Relaxed structures: I4/mcm Fe2B(101) on R-3m MgCN2(01-12)

2 cells of Fe2B(101) on 2 of MgCN2(01-12), with [010] along [01-1-1]; the film is strained by −0.3% and −1.9% in the plane and +1.2% along its normal. The learned potential PET-MAD placed the film on the substrate, for up to three pairs of terminations. DFT then relaxed up to 6 Å on each side of the interface, with the rest of the substrate held and the rest of the film rigid, and the same atoms of each slab alone.

The interface (14 B, 14 C, 28 Fe, 14 Mg and 28 N atoms), relaxed in r2SCAN+rVV10:
98
Lattice="0 5.0642 0 -6.4857 0 0 0 0 43.2" pbc="T T F"
N -4.866 2.479 7.29
N -1.623 2.479 7.29
C -4.864 1.314 7.616
C -1.621 1.314 7.616
Mg -3.244 3.781 7.73
Mg -0.001 3.781 7.73
N -4.865 0.133 7.984
N -1.622 0.133 7.984
N -3.244 3.556 9.862
N -0.001 3.556 9.862
Mg -4.866 4.945 10.225
Mg -1.623 4.945 10.225
C -3.244 2.411 10.276
C -0.001 2.411 10.276
N -3.243 1.263 10.688
N -0.001 1.263 10.688
N -4.864 4.582 12.407
N -1.621 4.582 12.407
Mg -3.243 0.911 12.86
Mg 0 0.911 12.86
C -4.864 3.443 12.86
C -1.621 3.443 12.86
N -4.864 2.304 13.313
N -1.621 2.304 13.313
N -3.243 0.556 15.017
N 0 0.556 15.017
Mg -4.864 1.949 15.47
Mg -1.621 1.949 15.47
C -3.243 4.481 15.47
C 0 4.481 15.47
N -3.243 3.343 15.923
N 0 3.343 15.923
N -4.864 1.594 17.626
N -1.621 1.594 17.626
C -4.864 0.456 18.079
C -1.621 0.456 18.079
Mg -3.243 2.988 18.079
Mg 0 2.988 18.079
N -4.864 4.381 18.532
N -1.621 4.381 18.532
N -6.477 2.684 20.28
N -3.259 2.672 20.289
C -6.472 1.531 20.691
C -3.265 1.516 20.695
Mg -4.869 4.075 20.702
Mg -1.627 4.083 20.681
N -6.471 0.384 21.104
N -3.268 0.366 21.099
N -1.618 3.861 22.842
C -1.64 2.696 23.193
N -4.903 3.863 23.169
Mg -3.23 0.116 23.339
Mg -0.031 0.184 23.31
C -4.861 2.644 23.359
N -4.824 1.448 23.532
N -1.661 1.524 23.536
Fe -1.768 1.49 25.589
Fe -5.063 4.033 25.58
Fe -4.418 1.494 25.917
B -3.12 4.907 25.971
B -6.394 2.421 26.052
Fe -1.142 4.061 26.066
Fe -3.115 3.17 27.118
Fe -6.319 0.673 27.152
B -4.348 4.944 27.413
B -1.131 2.403 27.461
Fe -2.431 0.724 27.744
Fe -5.656 3.267 27.76
Fe -4.425 1.545 28.8
Fe -1.186 4.078 28.808
B -2.493 2.397 29.103
B -5.739 4.932 29.118
Fe -3.77 4.089 29.338
Fe -0.532 1.556 29.352
Fe -2.499 0.706 30.456
Fe -5.737 3.238 30.458
B -3.789 2.402 30.715
B -0.546 4.934 30.715
Fe -5.092 0.716 30.988
Fe -1.849 3.248 30.988
Fe -0.569 1.556 32.087
Fe -3.812 4.088 32.087
B -5.115 2.402 32.359
B -1.872 4.934 32.359
Fe -3.175 1.556 32.632
Fe -6.418 4.088 32.632
Fe -5.138 0.716 33.731
Fe -1.895 3.248 33.731
B -6.441 2.402 34.003
B -3.198 4.934 34.003
Fe -1.258 0.716 34.276
Fe -4.501 3.248 34.276
Fe -3.221 1.556 35.375
Fe -6.464 4.088 35.375
B -1.281 2.402 35.647
B -4.524 4.934 35.647
Fe -5.827 1.556 35.92
Fe -2.584 4.088 35.92

The strained slab of I4/mcm Fe2B(101) alone (14 B and 28 Fe atoms), relaxed in r2SCAN+rVV10:
42
Lattice="0 5.0642 0 -6.4857 0 0 0 0 24" pbc="T T F"
Fe -1.837 1.54 6.872
Fe -5.08 4.072 6.872
B -6.403 2.414 7.229
B -3.16 4.946 7.229
Fe -4.415 1.539 7.307
Fe -1.172 4.072 7.307
Fe -6.356 0.693 8.418
Fe -3.113 3.225 8.418
B -1.132 2.437 8.724
B -4.375 4.969 8.724
Fe -2.442 0.752 9.021
Fe -5.685 3.284 9.021
Fe -4.443 1.575 10.091
Fe -1.201 4.107 10.091
B -2.508 2.423 10.378
B -5.751 4.955 10.378
Fe -0.551 1.577 10.631
Fe -3.794 4.109 10.631
Fe -2.523 0.732 11.739
Fe -5.766 3.264 11.739
B -3.818 2.421 12
B -0.576 4.953 12
Fe -5.122 0.735 12.273
Fe -1.879 3.267 12.273
Fe -0.598 1.575 13.371
Fe -3.841 4.107 13.371
B -5.144 2.421 13.644
B -1.902 4.953 13.644
Fe -3.205 1.575 13.917
Fe -6.448 4.107 13.917
Fe -5.167 0.735 15.015
Fe -1.924 3.267 15.015
B -6.47 2.421 15.288
B -3.227 4.953 15.288
Fe -1.288 0.735 15.561
Fe -4.531 3.267 15.561
Fe -3.25 1.575 16.659
Fe -0.007 4.107 16.659
B -1.31 2.421 16.932
B -4.553 4.953 16.932
Fe -5.857 1.575 17.205
Fe -2.614 4.107 17.205
